Computed properties of Y2Se2Te (I-4m2)

The formula and the starting structure were drawn at random, so another structure may well be more stable.

Method
The geometry is from PBE (ABINIT, 23 Ha cutoff) under symmetry constraints. Single-point runs followed with the hybrid HSE06@PBE (GPAW) and mBJ (VASP). Values from the machine-learned potential PET-OMat-S follow a separate relaxation.

Computing times, on virtual CPUs of a shared server
Method | k-points | One run
PBE (ABINIT) | 6×6×6 | 1.9 min on 8 CPUs
mBJ (VASP) | 6×6×6 | not given
HSE06@PBE (GPAW) | 4×4×4 | not given
PET-OMat-S | n/a | under 1 s on 1 CPU
One run is the wall time to compute the 5-atom cell from scratch, at fixed geometry with those k-points, plus any analysis of its bands, orbitals and charges, which differs between methods.

A machine-learned potential finds that this structure, once disturbed, distorts and gains at least 127 meV per atom. Spin-orbit coupling is left out of the properties listed below, though the crystal holds Te.

Structure
The crystal is tetragonal (I-4m2). Its primitive cell in fractional coordinates:
a, b, c = 4.406, 4.406, 9.396 Å; α, β, γ = 103.56°, 76.44°, 90°
Se 0.9104 0.5896 0.1792
Se 0.5896 0.9104 0.8208
Y 0.75 0.75 0.5
Y 0.5 0.5 0
Te 0.25 0.25 0.5

Properties
Property | Method and value
Band gap (eV) | PBE gives 0.54, HSE06@PBE gives 1.48, mBJ gives 1.04
Formation energy (eV/atom) | PBE gives −1.527, PET-OMat-S gives −1.529
Volume per atom (Å³) | PBE gives 34.42, PET-OMat-S gives 34.39
Harmonic-mean electron mass (m_e) | mBJ gives 0.352
Harmonic-mean hole mass (m_e) | mBJ gives 1.25
Highest TO phonon at Γ (cm⁻¹) | PET-OMat-S gives 218

In PBE the gap is indirect; the valence edge is mainly Se p and Te p; the conduction edge is mainly Y d.

Stability
At 0 K, PBE in the program VASP finds almost no stiffness against one strain.